Relaxed structures: R-3m PdCoO2(0001) on Fd-3m ZnAl2O4(111)

8 cells of PdCoO2(0001) on 2 of ZnAl2O4(111), with [1-210] along [1-10]; the film is strained by +1.2% and +1.2% in the plane and −0.2% along its normal. The learned potential PET-MAD placed the film on the substrate, for up to three pairs of terminations. DFT then relaxed up to 6 Å on each side of the interface, with the rest of the substrate held and the rest of the film rigid, and the same atoms of each slab alone.

The interface (32 Al, 16 Co, 96 O, 16 Pd and 16 Zn atoms), relaxed in r2SCAN+rVV10:
176
Lattice="-2.85 4.9364 0 -8.5501 -4.9364 0 0 0 43.2" pbc="T T F"
Al -5.715 3.277 7.025
Zn -5.801 -3.349 7.609
Zn -2.774 1.69 7.678
O -2.883 -0.165 7.874
O -7 2.537 7.892
O -4.432 2.521 7.881
O -9.844 -2.392 8.097
O -7.229 -2.381 8.066
O -8.526 -0.133 8.069
O -5.674 0.014 8.168
O -0.029 -0.017 8.157
Al -8.518 -3.272 8.992
Al -9.942 -0.804 8.991
Al -7.149 -0.836 8.978
Al -4.36 -0.798 9.137
Al -5.722 1.559 9.139
Al -1.331 -0.769 9.154
O -2.847 -1.644 9.961
O -8.536 -1.638 10.059
O -7.304 -4.216 10.219
O -5.671 -1.467 10.242
O -1.295 0.715 10.239
O -6.956 0.76 10.245
O -4.398 0.752 10.214
O -2.877 3.458 10.24
Zn -5.745 -3.315 10.845
Zn -2.809 1.67 10.885
Al -8.531 -4.925 11.422
Al -5.725 -0.014 11.443
Zn -8.555 -1.647 11.959
Zn -2.846 -1.642 11.977
O -8.55 -3.478 12.671
O -10.137 -0.729 12.671
O -6.963 -0.729 12.671
O -4.437 -0.729 12.671
O -1.263 -0.729 12.671
O -5.7 1.459 12.671
O -5.7 -3.291 12.804
O -2.85 1.645 12.804
Al -7.125 -4.114 13.769
Al -5.7 -1.646 13.769
Al -7.125 0.823 13.769
Al -4.275 0.823 13.769
Al -1.425 0.823 13.769
Al -2.85 3.291 13.769
O -5.7 0 14.734
O 0 0 14.734
O -6.963 -2.562 14.866
O -4.437 -2.562 14.866
O -8.55 0.187 14.866
O -2.85 0.187 14.866
O -4.113 2.375 14.866
O -1.587 2.375 14.866
Zn -8.55 -1.645 15.514
Zn -2.85 -1.646 15.514
Al -5.7 -3.291 16.096
Al -2.85 1.645 16.096
Zn -5.7 0 16.678
Zn 0 0 16.678
O -6.963 -4.02 17.326
O -5.7 -1.833 17.326
O -7.287 0.916 17.326
O -4.113 0.916 17.326
O -1.587 0.916 17.326
O -2.85 3.104 17.326
O -8.55 -1.645 17.458
O -2.85 -1.646 17.458
Al -7.125 -2.468 18.423
Al -4.275 -2.468 18.423
Al -8.55 0 18.423
Al -2.85 0 18.423
Al -4.275 2.468 18.423
Al -1.425 2.468 18.423
O -5.7 -3.291 19.388
O -2.85 1.645 19.388
O -8.55 -3.104 19.52
O -9.813 -0.916 19.52
O -7.287 -0.916 19.52
O -4.113 -0.916 19.52
O -1.587 -0.916 19.52
O -5.7 1.833 19.52
Zn -5.704 -0.002 20.073
Zn -8.547 -4.935 20.236
Al -2.817 -1.625 20.713
Al -8.588 -1.668 20.761
Zn -8.587 1.623 21.304
Zn -2.817 1.663 21.32
O -4.112 -2.374 21.901
O -7.316 -2.404 21.991
O -8.59 -0.2 21.99
O -2.814 -0.182 21.977
O -5.707 -0.007 22.002
O -4.414 2.589 21.975
O -9.817 -2.379 22.072
O -11.398 0 22.216
Al -4.251 -0.839 22.938
Al -5.702 1.673 22.933
Al -7.159 -0.843 22.965
Al -8.548 -3.3 23.226
Al -9.981 -0.818 23.226
Al -4.268 4.116 23.204
O -5.696 -1.451 23.986
O -6.957 0.732 23.975
O -4.457 0.719 23.968
O -5.741 3.265 24.077
O -8.518 -1.629 24.162
O -1.296 0.737 24.244
O -10.063 0.771 24.228
O -2.858 3.442 24.243
Zn -2.911 1.607 24.518
Zn -8.462 1.695 24.613
Al -5.694 0.015 25.087
Pd -8.56 -1.657 26.344
Pd -5.771 3.241 26.332
Pd -10.07 0.763 26.394
Pd -1.369 0.766 26.396
Pd -2.865 3.357 26.396
Pd -5.783 -1.762 26.615
Pd -7.278 0.808 26.619
Pd -4.129 0.896 26.594
O -8.583 -1.677 28.411
O -10.005 0.793 28.431
O -1.478 0.786 28.414
O -5.763 3.241 28.437
O -2.898 3.245 28.414
O -5.742 -1.661 28.632
O -7.147 0.773 28.635
O -4.359 0.761 28.603
Co -7.185 -2.514 29.445
Co -8.608 -0.049 29.446
Co -2.89 -0.04 29.433
Co -4.319 2.434 29.433
Co -1.471 2.429 29.38
Co -2.898 4.896 29.385
Co -7.16 2.434 29.5
Co -5.746 -0.041 29.552
O -8.619 -3.344 30.357
O -10.045 -0.875 30.357
O -7.216 -0.889 30.422
O -4.279 -0.858 30.424
O -8.619 1.593 30.414
O -5.721 1.639 30.424
O -2.877 1.617 30.374
O -4.3 4.086 30.359
Pd -8.599 -3.332 32.391
Pd -10.024 -0.864 32.391
Pd -7.174 -0.863 32.391
Pd -4.324 -0.864 32.391
Pd -8.599 1.605 32.391
Pd -5.749 1.605 32.391
Pd -2.899 1.605 32.391
Pd -4.324 4.073 32.391
O -8.602 -3.333 34.357
O -10.027 -0.864 34.357
O -7.177 -0.864 34.357
O -4.327 -0.864 34.357
O -8.602 1.604 34.357
O -5.752 1.604 34.357
O -2.902 1.604 34.357
O -4.327 4.072 34.357
Co -8.603 -1.686 35.327
Co -5.753 -1.686 35.327
Co -10.028 0.782 35.327
Co -7.178 0.782 35.327
Co -4.328 0.782 35.327
Co -1.478 0.782 35.327
Co -5.753 3.251 35.327
Co -2.903 3.251 35.327
O -7.178 -2.508 36.179
O -8.603 -0.04 36.179
O -5.753 -0.04 36.179
O -2.903 -0.04 36.179
O -7.178 2.428 36.179
O -4.328 2.428 36.179
O -1.478 2.428 36.179
O -2.903 4.896 36.179

The strained slab of R-3m PdCoO2(0001) alone (16 Co, 32 O and 16 Pd atoms), relaxed in r2SCAN+rVV10:
64
Lattice="-2.85 4.9364 0 -8.5501 -4.9364 0 0 0 23.04" pbc="T T F"
Pd -8.59 -1.684 6.661
Pd -5.74 -1.684 6.661
Pd -10.015 0.785 6.661
Pd -7.165 0.785 6.661
Pd -4.315 0.785 6.661
Pd -1.465 0.785 6.661
Pd -5.74 3.253 6.661
Pd -2.89 3.253 6.661
O -8.592 -1.687 8.698
O -5.742 -1.687 8.697
O -10.017 0.781 8.698
O -7.167 0.782 8.697
O -4.317 0.781 8.698
O -1.467 0.781 8.698
O -5.742 3.249 8.697
O -2.892 3.249 8.697
Co -7.167 -2.51 9.642
Co -8.592 -0.042 9.641
Co -5.742 -0.042 9.641
Co -2.892 -0.042 9.641
Co -7.167 2.427 9.642
Co -4.317 2.427 9.642
Co -1.467 2.427 9.642
Co -2.892 4.895 9.642
O -8.592 -3.333 10.591
O -10.016 -0.864 10.591
O -7.167 -0.865 10.591
O -4.317 -0.864 10.591
O -8.592 1.604 10.591
O -5.742 1.603 10.591
O -2.892 1.603 10.591
O -4.317 4.072 10.591
Pd -8.594 -3.333 12.589
Pd -10.019 -0.865 12.589
Pd -7.169 -0.865 12.589
Pd -4.319 -0.865 12.589
Pd -8.594 1.604 12.589
Pd -5.744 1.603 12.589
Pd -2.894 1.604 12.589
Pd -4.319 4.072 12.589
O -8.597 -3.334 14.555
O -10.022 -0.866 14.555
O -7.172 -0.866 14.555
O -4.322 -0.866 14.555
O -8.597 1.603 14.555
O -5.747 1.603 14.555
O -2.897 1.603 14.555
O -4.322 4.071 14.555
Co -8.598 -1.687 15.525
Co -5.748 -1.687 15.525
Co -10.023 0.781 15.525
Co -7.173 0.781 15.525
Co -4.323 0.781 15.525
Co -1.473 0.781 15.525
Co -5.748 3.249 15.525
Co -2.898 3.249 15.525
O -7.173 -2.509 16.377
O -8.598 -0.041 16.377
O -5.748 -0.041 16.377
O -2.898 -0.041 16.377
O -7.173 2.427 16.377
O -4.323 2.427 16.377
O -1.473 2.427 16.377
O -2.898 4.895 16.377

The interface (32 Al, 16 Co, 96 O, 16 Pd and 16 Zn atoms), relaxed in r2SCAN+rVV10:
176
Lattice="-2.85 4.9364 0 -8.5501 -4.9364 0 0 0 43.2" pbc="T T F"
Al -5.715 3.277 6.865
Zn -5.801 -3.349 7.449
Zn -2.774 1.69 7.517
O -2.883 -0.165 7.714
O -7 2.537 7.732
O -4.432 2.521 7.721
O -9.844 -2.392 7.936
O -7.229 -2.381 7.905
O -8.526 -0.133 7.908
O -5.674 0.014 8.007
O -0.029 -0.017 7.996
Al -8.518 -3.272 8.831
Al -9.942 -0.804 8.831
Al -7.149 -0.836 8.818
Al -4.36 -0.798 8.976
Al -1.331 -0.769 8.993
Al -5.722 1.559 8.978
O -2.847 -1.644 9.8
O -8.536 -1.638 9.898
O -7.304 -4.216 10.058
O -5.671 -1.467 10.082
O -1.295 0.715 10.078
O -6.956 0.76 10.084
O -4.398 0.752 10.054
O -2.877 3.458 10.079
Zn -5.745 -3.315 10.685
Zn -2.809 1.67 10.724
Al -8.531 -4.925 11.261
Al -5.725 -0.014 11.282
Zn -8.555 -1.647 11.799
Zn -2.846 -1.642 11.816
O -8.55 -3.478 12.511
O -10.137 -0.729 12.511
O -6.963 -0.729 12.511
O -4.437 -0.729 12.511
O -1.263 -0.729 12.511
O -5.7 1.459 12.511
O -5.7 -3.291 12.643
O -2.85 1.645 12.643
Al -7.125 -4.114 13.608
Al -5.7 -1.646 13.608
Al -7.125 0.823 13.608
Al -4.275 0.823 13.608
Al -1.425 0.823 13.608
Al -2.85 3.291 13.608
O -5.7 0 14.573
O 0 0 14.573
O -6.963 -2.562 14.706
O -4.437 -2.562 14.706
O -8.55 0.187 14.706
O -2.85 0.187 14.706
O -4.113 2.375 14.706
O -1.587 2.375 14.706
Zn -8.55 -1.645 15.353
Zn -2.85 -1.646 15.353
Al -5.7 -3.291 15.935
Al -2.85 1.645 15.935
Zn -5.7 0 16.517
Zn 0 0 16.517
O -6.963 -4.02 17.165
O -5.7 -1.833 17.165
O -7.287 0.916 17.165
O -4.113 0.916 17.165
O -1.587 0.916 17.165
O -2.85 3.104 17.165
O -8.55 -1.645 17.297
O -2.85 -1.646 17.297
Al -7.125 -2.468 18.262
Al -4.275 -2.468 18.262
Al -8.55 0 18.262
Al -2.85 0 18.262
Al -4.275 2.468 18.262
Al -1.425 2.468 18.262
O -5.7 -3.291 19.227
O -2.85 1.645 19.227
O -8.55 -3.104 19.36
O -9.813 -0.916 19.36
O -7.287 -0.916 19.36
O -4.113 -0.916 19.36
O -1.587 -0.916 19.36
O -5.7 1.833 19.36
Zn -5.698 0.001 20.042
Zn -0.001 -0.001 20.031
Al -8.55 -1.646 20.595
Al -2.85 -1.646 20.595
Zn -5.71 -3.297 21.167
Zn -2.837 1.653 21.178
O -9.807 -2.372 21.791
O -7.264 -2.359 21.797
O -8.525 -0.176 21.797
O -2.871 -0.182 21.796
O -4.442 2.539 21.796
O -6.982 2.55 21.814
O -2.854 4.933 21.946
O -5.697 0.001 21.991
Al -7.141 -0.833 22.937
Al -4.248 -0.832 22.94
Al -5.694 1.672 22.94
Al -8.55 -3.294 22.98
Al -9.977 -0.822 22.98
Al -4.277 4.112 22.975
O -8.54 -1.641 23.832
O -5.704 3.288 23.839
O -10.045 0.781 23.871
O -1.34 0.773 23.898
O -2.85 3.388 23.898
O -5.694 -1.458 24.056
O -6.958 0.732 24.057
O -4.429 0.732 24.059
Zn -8.577 1.629 24.617
Zn -2.812 1.666 24.606
Al -5.693 0.002 25.189
O -7.003 -0.756 26.515
O -4.366 -0.754 26.508
O -5.683 1.527 26.509
O -8.534 -3.291 26.581
O -9.963 -0.815 26.581
O -2.838 1.649 26.569
O -8.525 1.656 26.586
O -4.243 4.128 26.564
Co -8.542 -1.645 27.448
Co -5.676 3.301 27.423
Co -5.682 -1.638 27.537
Co -9.97 0.821 27.479
Co -7.106 0.829 27.537
Co -4.261 0.827 27.526
Co -1.389 0.819 27.466
Co -2.832 3.318 27.466
O -9.943 -2.454 28.423
O -7.116 -2.46 28.439
O -11.384 0.005 28.433
O -8.535 -0.002 28.439
O -2.827 -0.024 28.419
O -7.092 2.483 28.438
O -4.281 2.494 28.419
O -5.68 0.008 28.474
Pd -9.947 -2.456 30.407
Pd -7.113 -2.464 30.413
Pd -11.384 0.005 30.413
Pd -8.536 0.002 30.413
Pd -5.682 0.006 30.431
Pd -2.83 -0.011 30.406
Pd -7.101 2.478 30.413
Pd -4.271 2.485 30.406
O -9.958 -2.463 32.412
O -7.108 -2.463 32.412
O -11.383 0.005 32.412
O -8.533 0.005 32.412
O -5.683 0.005 32.412
O -2.833 0.005 32.412
O -7.108 2.474 32.412
O -4.258 2.474 32.412
Co -8.533 -3.285 33.354
Co -9.957 -0.817 33.354
Co -7.107 -0.817 33.354
Co -4.257 -0.817 33.354
Co -8.533 1.651 33.354
Co -5.682 1.651 33.354
Co -2.832 1.651 33.354
Co -4.257 4.119 33.354
O -8.533 -1.64 34.28
O -5.683 -1.64 34.28
O -9.958 0.828 34.28
O -7.108 0.828 34.28
O -4.258 0.828 34.28
O -1.408 0.828 34.28
O -5.683 3.297 34.28
O -2.833 3.297 34.28
Pd -7.125 -4.11 36.337
Pd -8.55 -1.642 36.337
Pd -5.7 -1.642 36.337
Pd -2.85 -1.642 36.337
Pd -7.125 0.826 36.337
Pd -4.275 0.826 36.337
Pd -1.425 0.826 36.337
Pd -2.85 3.294 36.337

The strained slab of R-3m PdCoO2(0001) alone (16 Co, 32 O and 16 Pd atoms), relaxed in r2SCAN+rVV10:
64
Lattice="-2.85 4.9364 0 -8.5501 -4.9364 0 0 0 23.04" pbc="T T F"
O -8.533 -3.288 6.643
O -9.958 -0.82 6.643
O -7.108 -0.82 6.643
O -4.258 -0.82 6.643
O -8.533 1.648 6.643
O -5.684 1.648 6.643
O -2.833 1.648 6.643
O -4.258 4.116 6.643
Co -8.534 -1.643 7.512
Co -5.684 -1.643 7.512
Co -9.959 0.825 7.512
Co -7.109 0.825 7.512
Co -4.259 0.825 7.512
Co -1.409 0.825 7.512
Co -5.684 3.293 7.512
Co -2.834 3.293 7.512
O -9.959 -2.466 8.481
O -7.109 -2.466 8.481
O -11.384 0.002 8.481
O -8.534 0.002 8.481
O -5.684 0.002 8.481
O -2.834 0.002 8.481
O -7.109 2.47 8.481
O -4.259 2.47 8.481
Pd -9.959 -2.468 10.456
Pd -7.109 -2.468 10.456
Pd -11.384 0.001 10.456
Pd -8.534 0.001 10.456
Pd -5.684 0.001 10.456
Pd -2.834 0.001 10.456
Pd -7.109 2.469 10.456
Pd -4.259 2.469 10.456
O -9.96 -2.469 12.454
O -7.11 -2.469 12.454
O -11.385 -0.001 12.454
O -8.535 -0.001 12.454
O -5.685 -0.001 12.454
O -2.835 -0.001 12.454
O -7.11 2.467 12.454
O -4.26 2.467 12.454
Co -8.534 -3.291 13.396
Co -9.959 -0.823 13.396
Co -7.109 -0.823 13.396
Co -4.259 -0.823 13.396
Co -8.534 1.645 13.396
Co -5.684 1.645 13.396
Co -2.834 1.645 13.396
Co -4.259 4.113 13.396
O -8.534 -1.646 14.323
O -5.684 -1.646 14.323
O -9.96 0.822 14.323
O -7.11 0.822 14.323
O -4.26 0.822 14.323
O -1.41 0.822 14.323
O -5.684 3.29 14.323
O -2.835 3.29 14.323
Pd -8.552 -1.649 16.379
Pd -5.702 -1.649 16.379
Pd -9.977 0.82 16.379
Pd -7.127 0.82 16.379
Pd -4.277 0.82 16.379
Pd -1.427 0.82 16.379
Pd -5.702 3.288 16.379
Pd -2.852 3.288 16.379
